Relaxed structures from a DFT study of Mn on Ga's site at the P core of the 30° Shockley partial in GaP (F-43m)

They can include metastable forms and reference structures, such as a clean host or a free molecule. Learned potentials proposed many of the starting structures, and made any amorphous part.

Carriers that the clean core traps (288 Ga and 288 P atoms, charge +2), relaxed in r2SCAN:
576
Lattice="20.6184 -18.908 0.9328 19.5518 18.908 -0.8187 0 0 15.4207" pbc="T T T"
P 12.014 9.038 -0.342
Ga 27.62 9.828 -0.271
P 16.532 5.895 -0.172
Ga 25.433 6.682 -0.191
P 18.737 9.034 -0.157
P 25.409 9.034 -0.197
Ga 14.258 9.815 -0.225
Ga 20.963 9.816 -0.15
P 14.283 12.186 -0.206
P 21.07 2.743 -0.056
Ga 16.596 3.539 -0.105
Ga 23.28 3.535 -0.081
P 23.222 5.89 -0.137
Ga 18.761 6.675 -0.14
P 20.966 12.176 -0.121
Ga 16.526 12.965 -0.132
Ga 23.187 12.96 -0.146
P 16.586 15.331 -0.053
P 23.209 15.318 -0.077
Ga 18.832 16.131 -0.025
P 12.472 -0.443 0.142
P 18.975 -0.398 0.074
Ga 14.627 0.395 0.057
Ga 21.189 0.386 0.063
Ga 25.837 -2.757 0.245
Ga 12.494 -2.808 0.277
P 28.168 -6.681 0.393
Ga 10.315 -6.056 0.449
P 30.423 -3.467 0.393
Ga 30.406 -5.866 0.485
P 10.346 -3.744 0.455
P 8.07 -6.74 0.572
Ga 5.862 -2.791 0.685
Ga 32.696 -2.781 0.779
P 5.903 -0.414 0.82
Ga 3.755 0.423 0.923
P 32.963 -0.406 1.097
P 39.628 -0.407 1.057
Ga 37.429 0.404 1.109
P 4.058 2.77 1.15
Ga 6.33 3.538 1.217
P 6.384 5.9 1.319
Ga 33.221 3.644 1.394
Ga 30.982 0.641 1.512
P 33.212 5.977 1.458
Ga 8.639 6.651 1.502
P 9.212 -0.603 1.614
P 10.986 2.693 1.626
P 30.994 2.921 1.592
Ga 28.759 6.727 1.621
P 28.748 9.07 1.638
Ga 10.893 9.841 1.562
Ga 13.213 3.526 1.736
P 13.161 5.888 1.661
P 26.558 5.912 1.733
Ga 15.399 6.674 1.741
P 15.384 9.037 1.716
Ga 24.295 9.815 1.738
P 17.724 2.746 1.846
Ga 26.593 3.561 1.775
P 19.882 5.889 1.796
Ga 22.102 6.675 1.788
P 22.077 9.031 1.774
Ga 17.619 9.817 1.767
P 17.635 12.181 1.796
P 24.293 12.17 1.763
Ga 19.866 12.967 1.816
P 24.403 2.747 1.853
Ga 19.944 3.532 1.857
P 19.916 15.329 1.893
Ga 22.144 16.129 1.878
P 15.653 -0.4 2.037
P 22.342 -0.403 1.993
P 28.994 -0.388 1.982
Ga 11.304 0.371 1.995
Ga 17.863 0.392 1.998
Ga 24.552 0.393 1.968
P 18.014 -16.137 2.106
Ga 20.244 -15.339 2.08
P 20.241 -3.541 2.114
Ga 15.78 -2.758 2.135
Ga 22.464 -2.761 2.121
P 20.3 -12.98 2.158
Ga 15.883 -12.165 2.208
Ga 22.534 -12.196 2.172
P 15.874 -9.815 2.239
P 22.554 -9.833 2.202
Ga 24.79 -9.055 2.249
Ga 18.097 -9.036 2.199
P 18.072 -6.68 2.187
P 24.785 -6.688 2.226
Ga 20.296 -5.9 2.175
P 13.574 -3.56 2.222
P 26.992 -3.534 2.214
Ga 13.614 -5.918 2.261
Ga 27.023 -5.908 2.297
Ga 9.189 -2.89 2.306
Ga 29.236 -2.756 2.27
P 29.278 -9.874 2.396
Ga 11.42 -9.068 2.367
P 11.405 -6.722 2.397
P 31.529 -6.68 2.449
Ga 6.955 -5.96 2.51
Ga 33.781 -5.93 2.645
P 6.973 -3.61 2.559
Ga 7.211 0.388 2.627
P 33.826 -3.555 2.718
Ga 36.092 -2.781 2.81
P 2.727 -0.41 2.855
Ga 0.532 0.405 2.908
P 36.267 -0.408 3.008
Ga 34.096 0.454 3.067
P 7.499 2.706 3.133
P 34.251 2.803 3.307
Ga 32.107 6.728 3.415
Ga 9.78 3.439 3.479
Ga 29.848 3.651 3.548
P 9.774 5.829 3.462
P 29.878 5.979 3.54
P 12.014 9.035 3.516
Ga 12.012 6.654 3.564
Ga 14.255 9.82 3.631
Ga 27.629 9.838 3.577
P 14.351 2.74 3.706
P 27.697 2.783 3.719
P 16.527 5.888 3.684
P 23.225 5.894 3.715
Ga 18.758 6.672 3.716
Ga 25.436 6.691 3.664
P 18.738 9.033 3.697
P 25.415 9.044 3.656
Ga 20.966 9.818 3.705
P 14.275 12.193 3.652
P 20.978 12.18 3.732
Ga 16.519 12.967 3.723
Ga 23.203 12.97 3.707
P 21.074 2.744 3.794
Ga 16.587 3.528 3.753
Ga 23.28 3.538 3.772
P 16.569 15.334 3.803
P 23.255 15.334 3.774
Ga 18.812 16.129 3.829
P 19.008 -0.402 3.917
P 25.66 -0.407 3.929
Ga 14.476 0.39 3.935
Ga 21.211 0.388 3.903
Ga 27.836 0.442 3.882
P 21.333 -16.138 4.002
Ga 23.575 -15.342 4.017
Ga 19.117 -2.759 4.031
P 12.232 -0.419 4.04
Ga 16.932 -15.327 4.051
P 16.966 -12.97 4.125
P 23.641 -12.982 4.103
Ga 19.195 -12.186 4.094
P 19.203 -9.826 4.125
Ga 21.433 -9.046 4.126
P 21.417 -6.685 4.111
Ga 16.956 -5.904 4.116
Ga 23.649 -5.91 4.139
P 16.904 -3.548 4.059
P 23.599 -3.546 4.071
Ga 12.441 -2.772 4.137
Ga 25.83 -2.768 4.11
Ga 25.884 -12.207 4.17
P 25.914 -9.84 4.19
Ga 14.763 -9.047 4.179
P 14.74 -6.695 4.173
P 12.546 -9.843 4.262
Ga 28.157 -9.065 4.298
P 28.165 -6.683 4.253
Ga 10.26 -5.899 4.312
Ga 30.406 -5.879 4.348
P 10.222 -3.51 4.324
P 30.423 -3.481 4.27
P 8.061 -6.719 4.424
Ga 5.935 -2.791 4.534
Ga 32.694 -2.774 4.645
P 6.183 -0.425 4.629
Ga 3.937 0.395 4.744
P 39.556 -0.407 4.912
P 32.938 -0.397 4.969
Ga 37.359 0.409 4.971
P 4.089 2.757 4.995
Ga 6.348 3.526 5.058
P 6.394 5.893 5.163
Ga 33.211 3.641 5.276
P 33.208 5.975 5.331
Ga 8.644 6.651 5.351
Ga 10.893 9.843 5.419
Ga 30.959 0.642 5.451
P 10.944 2.669 5.506
P 30.982 2.924 5.474
P 13.15 5.871 5.521
Ga 28.752 6.733 5.486
P 28.745 9.074 5.487
Ga 13.194 3.502 5.601
P 19.884 5.888 5.65
P 26.551 5.916 5.588
Ga 15.391 6.665 5.595
Ga 22.104 6.672 5.643
P 15.381 9.031 5.568
P 22.076 9.028 5.629
Ga 17.618 9.814 5.62
Ga 24.294 9.811 5.594
P 17.636 12.179 5.645
P 24.288 12.164 5.624
P 17.729 2.746 5.697
P 24.39 2.747 5.708
Ga 19.948 3.531 5.71
Ga 26.578 3.566 5.651
Ga 19.868 12.967 5.665
P 19.92 15.33 5.734
Ga 22.149 16.135 5.716
P 15.674 -0.406 5.834
Ga 17.878 0.391 5.819
Ga 24.51 0.391 5.832
Ga 20.231 -15.338 5.938
P 22.312 -0.408 5.851
P 28.968 -0.395 5.853
P 17.997 -16.137 5.967
P 20.292 -12.979 6.015
Ga 22.526 -12.192 6.029
P 18.068 -6.682 6.047
Ga 20.292 -5.903 6.033
P 13.577 -3.566 6.043
P 20.234 -3.545 5.973
Ga 15.781 -2.763 5.974
Ga 22.455 -2.765 5.978
Ga 11.178 0.362 6.045
Ga 15.879 -12.167 6.071
P 15.871 -9.817 6.101
P 22.55 -9.831 6.058
Ga 24.787 -9.056 6.107
Ga 18.094 -9.038 6.059
P 24.781 -6.69 6.083
Ga 13.618 -5.923 6.101
P 26.984 -3.538 6.076
Ga 29.228 -2.762 6.144
P 29.28 -9.874 6.25
Ga 11.419 -9.073 6.189
P 11.408 -6.728 6.187
Ga 27.019 -5.911 6.158
P 31.529 -6.681 6.311
Ga 6.95 -5.971 6.376
Ga 9.158 -2.888 6.374
Ga 33.776 -5.916 6.505
P 6.95 -3.626 6.452
P 33.815 -3.539 6.59
P 2.752 -0.402 6.64
Ga 36.082 -2.774 6.671
Ga 0.548 0.405 6.707
Ga 7.083 0.406 6.68
P 36.23 -0.402 6.882
Ga 34.038 0.443 7.007
P 7.462 2.734 7.009
P 9.156 -0.597 7.06
P 34.236 2.797 7.183
Ga 9.757 3.459 7.348
P 9.766 5.841 7.319
Ga 32.09 6.746 7.282
Ga 29.847 3.646 7.446
P 29.867 5.982 7.397
Ga 12.01 6.657 7.42
P 12.015 9.037 7.371
Ga 27.62 9.828 7.431
P 16.533 5.894 7.537
Ga 25.431 6.683 7.526
P 25.409 9.034 7.512
Ga 14.258 9.819 7.483
P 14.282 12.19 7.501
P 14.375 2.739 7.559
P 27.689 2.78 7.571
Ga 16.598 3.538 7.605
Ga 23.277 3.533 7.636
P 23.22 5.889 7.572
Ga 18.763 6.674 7.57
P 18.738 9.033 7.552
Ga 20.964 9.815 7.56
P 20.967 12.175 7.587
Ga 16.526 12.968 7.574
Ga 23.187 12.959 7.562
P 16.585 15.332 7.648
P 23.209 15.318 7.631
Ga 27.797 0.433 7.738
P 21.068 2.741 7.653
Ga 18.83 16.133 7.678
P 21.339 -16.14 7.846
P 18.972 -0.4 7.779
P 25.623 -0.407 7.769
Ga 14.63 0.395 7.767
Ga 21.185 0.385 7.766
Ga 16.914 -15.332 7.915
Ga 23.582 -15.345 7.859
P 23.643 -12.985 7.949
P 23.59 -3.551 7.925
P 16.887 -3.542 7.916
Ga 19.104 -2.757 7.888
P 12.473 -0.443 7.852
P 16.963 -12.975 7.984
Ga 19.19 -12.189 7.952
Ga 25.889 -12.217 8.018
P 19.203 -9.83 7.981
P 25.915 -9.847 8.044
Ga 14.752 -9.039 8.038
Ga 21.431 -9.049 7.984
P 14.725 -6.685 8.031
P 21.414 -6.689 7.967
Ga 16.945 -5.9 7.973
Ga 23.644 -5.912 7.995
Ga 12.495 -2.808 7.987
Ga 25.815 -2.763 7.967
P 12.527 -9.813 8.12
P 28.165 -6.685 8.11
P 30.426 -3.473 8.132
Ga 28.157 -9.066 8.153
Ga 10.316 -6.057 8.158
Ga 30.404 -5.867 8.206
P 10.347 -3.744 8.165
P 8.07 -6.74 8.277
Ga 5.862 -2.792 8.393
Ga 32.694 -2.711 8.522
P 5.904 -0.415 8.527
Ga 3.756 0.422 8.627
P 39.621 -0.405 8.747
Ga 37.419 0.403 8.799
P 32.845 -0.352 8.893
P 4.059 2.77 8.859
Ga 6.33 3.537 8.927
P 6.385 5.9 9.029
Ga 33.163 3.624 9.146
P 33.203 5.965 9.182
Ga 8.639 6.652 9.213
P 9.212 -0.603 9.324
P 10.986 2.693 9.336
P 30.953 2.895 9.333
Ga 28.746 6.75 9.337
P 28.742 9.088 9.345
Ga 10.893 9.844 9.274
Ga 13.214 3.525 9.446
P 13.162 5.887 9.372
P 26.554 5.911 9.446
Ga 15.4 6.674 9.449
P 15.385 9.037 9.422
Ga 24.296 9.816 9.449
Ga 26.594 3.555 9.519
P 19.883 5.888 9.507
Ga 22.104 6.673 9.501
P 22.077 9.031 9.484
Ga 17.62 9.818 9.476
P 17.635 12.181 9.503
P 24.292 12.171 9.473
Ga 19.866 12.968 9.524
P 28.883 -0.397 9.648
P 17.725 2.746 9.557
P 24.398 2.747 9.568
Ga 19.946 3.531 9.57
P 19.915 15.33 9.598
Ga 22.143 16.129 9.585
P 15.656 -0.4 9.748
P 22.314 -0.407 9.705
Ga 11.305 0.371 9.706
Ga 17.868 0.392 9.71
Ga 24.512 0.391 9.688
P 18.009 -16.14 9.815
Ga 20.238 -15.342 9.788
P 20.232 -3.545 9.824
Ga 15.781 -2.757 9.846
Ga 22.453 -2.765 9.833
P 20.297 -12.983 9.868
Ga 15.87 -12.171 9.926
Ga 22.531 -12.199 9.882
P 22.55 -9.837 9.913
Ga 18.092 -9.04 9.911
P 18.068 -6.684 9.898
P 24.776 -6.696 9.937
Ga 20.291 -5.903 9.886
P 13.575 -3.559 9.932
P 26.969 -3.547 9.928
Ga 30.933 0.635 9.945
P 15.87 -9.819 9.951
Ga 24.786 -9.06 9.96
Ga 13.614 -5.916 9.972
Ga 27.01 -5.912 10.01
Ga 9.189 -2.89 10.016
Ga 29.194 -2.727 9.975
P 29.279 -9.874 10.107
Ga 11.418 -9.064 10.081
P 11.405 -6.719 10.107
P 31.533 -6.679 10.162
Ga 6.956 -5.961 10.219
P 6.973 -3.61 10.268
Ga 7.209 0.387 10.337
Ga 33.784 -5.921 10.352
P 33.839 -3.553 10.426
Ga 36.105 -2.78 10.518
P 2.727 -0.41 10.558
Ga 0.532 0.405 10.605
P 36.33 -0.418 10.711
Ga 34.147 0.376 10.786
P 7.498 2.705 10.843
P 34.252 2.761 11.016
Ga 32.097 6.738 11.129
Ga 9.779 3.438 11.189
P 9.774 5.828 11.172
P 12.015 9.034 11.226
Ga 29.878 3.711 11.268
P 29.86 6.028 11.254
Ga 12.012 6.654 11.274
Ga 14.257 9.817 11.338
Ga 27.627 9.844 11.29
P 14.351 2.74 11.416
P 27.728 2.762 11.427
P 16.527 5.888 11.394
P 23.227 5.893 11.429
Ga 18.759 6.672 11.427
Ga 25.438 6.691 11.378
P 18.738 9.034 11.407
P 25.414 9.045 11.368
Ga 20.966 9.819 11.415
P 14.28 12.187 11.356
P 20.977 12.182 11.442
Ga 16.522 12.964 11.433
Ga 23.202 12.971 11.418
P 21.075 2.744 11.509
Ga 16.588 3.528 11.464
Ga 23.283 3.536 11.489
P 16.578 15.328 11.511
P 23.252 15.335 11.484
Ga 18.818 16.127 11.539
P 19.008 -0.402 11.634
P 25.611 -0.408 11.643
Ga 14.478 0.39 11.646
Ga 21.211 0.389 11.625
Ga 27.797 0.384 11.586
P 21.334 -16.138 11.708
Ga 23.575 -15.342 11.725
Ga 19.117 -2.758 11.744
Ga 16.911 -15.337 11.759
P 16.966 -12.977 11.834
P 23.642 -12.982 11.812
Ga 19.191 -12.19 11.804
P 19.202 -9.83 11.835
Ga 21.43 -9.049 11.837
P 21.412 -6.689 11.822
Ga 16.957 -5.902 11.828
Ga 23.642 -5.913 11.85
P 23.587 -3.553 11.782
P 16.904 -3.546 11.77
Ga 12.441 -2.77 11.847
Ga 25.812 -2.762 11.82
P 12.233 -0.418 11.75
Ga 25.885 -12.206 11.879
P 25.916 -9.838 11.9
Ga 14.763 -9.042 11.891
P 14.741 -6.691 11.884
P 12.548 -9.834 11.974
Ga 28.159 -9.058 12.008
P 28.171 -6.676 11.96
Ga 10.26 -5.896 12.023
P 10.222 -3.507 12.035
P 30.44 -3.453 11.961
P 8.06 -6.714 12.136
Ga 30.41 -5.849 12.05
Ga 5.933 -2.792 12.244
P 6.179 -0.425 12.339
Ga 32.732 -2.746 12.355
Ga 31.013 0.631 12.443
Ga 3.932 0.395 12.454
P 39.588 -0.411 12.621
P 33.064 -0.414 12.728
Ga 37.402 0.405 12.672
P 4.087 2.757 12.705
Ga 6.347 3.526 12.768
P 6.394 5.893 12.873
Ga 33.196 3.63 12.963
P 33.215 5.97 13.032
P 31.001 2.877 13.134
Ga 8.644 6.653 13.06
Ga 10.893 9.847 13.126
P 10.943 2.669 13.216
P 13.15 5.871 13.231
Ga 28.748 6.751 13.199
P 28.743 9.088 13.206
Ga 13.194 3.502 13.311
Ga 26.6 3.555 13.335
P 26.555 5.912 13.299
Ga 15.391 6.664 13.305
P 15.381 9.031 13.278
P 22.076 9.03 13.34
Ga 17.618 9.814 13.332
Ga 24.294 9.812 13.305
P 24.287 12.166 13.335
P 17.729 2.747 13.409
P 24.403 2.748 13.424
Ga 19.948 3.532 13.423
P 19.884 5.889 13.362
Ga 22.104 6.673 13.353
P 17.636 12.178 13.359
Ga 19.868 12.967 13.377
P 19.92 15.33 13.449
Ga 22.149 16.135 13.429
P 15.675 -0.405 13.546
P 29.085 -0.341 13.483
Ga 17.878 0.392 13.534
Ga 20.234 -15.337 13.644
P 22.319 -0.405 13.578
Ga 24.521 0.392 13.558
P 18.006 -16.137 13.668
P 20.297 -12.978 13.723
Ga 22.529 -12.189 13.738
Ga 20.293 -5.901 13.745
P 20.236 -3.543 13.687
Ga 15.782 -2.761 13.686
Ga 22.457 -2.762 13.692
Ga 15.879 -12.166 13.775
P 15.874 -9.815 13.81
P 22.553 -9.828 13.768
Ga 24.79 -9.051 13.816
Ga 18.096 -9.037 13.768
P 18.07 -6.68 13.759
P 24.787 -6.685 13.791
Ga 13.619 -5.92 13.811
P 13.578 -3.564 13.754
P 26.997 -3.526 13.773
Ga 29.229 -2.691 13.806
Ga 11.176 0.362 13.755
Ga 11.419 -9.067 13.899
P 11.408 -6.723 13.898
Ga 27.024 -5.897 13.859
P 29.28 -9.873 13.958
P 31.531 -6.676 14.012
Ga 6.949 -5.971 14.09
Ga 9.157 -2.887 14.085
Ga 33.785 -5.932 14.211
P 6.949 -3.625 14.164
P 33.84 -3.564 14.287
Ga 36.101 -2.778 14.382
P 2.755 -0.402 14.357
Ga 0.552 0.405 14.427
Ga 7.08 0.406 14.391
P 36.313 -0.412 14.598
Ga 34.143 0.437 14.639
P 7.46 2.734 14.72
P 9.154 -0.597 14.771
P 34.261 2.792 14.865
P 9.765 5.842 15.029
Ga 32.099 6.751 14.971
Ga 9.756 3.458 15.058
Ga 29.881 3.636 15.059
P 29.881 5.975 15.097
Ga 12.009 6.658 15.13
P 14.373 2.74 15.269
P 27.719 2.785 15.273
Ga 27.894 0.438 15.37
P 25.698 -0.397 15.483
P 21.339 -16.138 15.557
Ga 16.93 -15.329 15.616
Ga 23.582 -15.345 15.571
P 16.889 -3.54 15.627
P 23.607 -3.542 15.635
Ga 19.106 -2.755 15.6
P 16.972 -12.971 15.689
P 23.645 -12.984 15.66
Ga 19.197 -12.185 15.66
Ga 25.89 -12.215 15.728
P 19.208 -9.826 15.691
Ga 14.755 -9.037 15.744
Ga 21.436 -9.044 15.693
P 14.727 -6.683 15.741
P 21.422 -6.683 15.677
Ga 16.947 -5.898 15.684
Ga 23.653 -5.905 15.703
P 12.53 -9.81 15.827
P 25.917 -9.844 15.753
Ga 28.159 -9.064 15.861
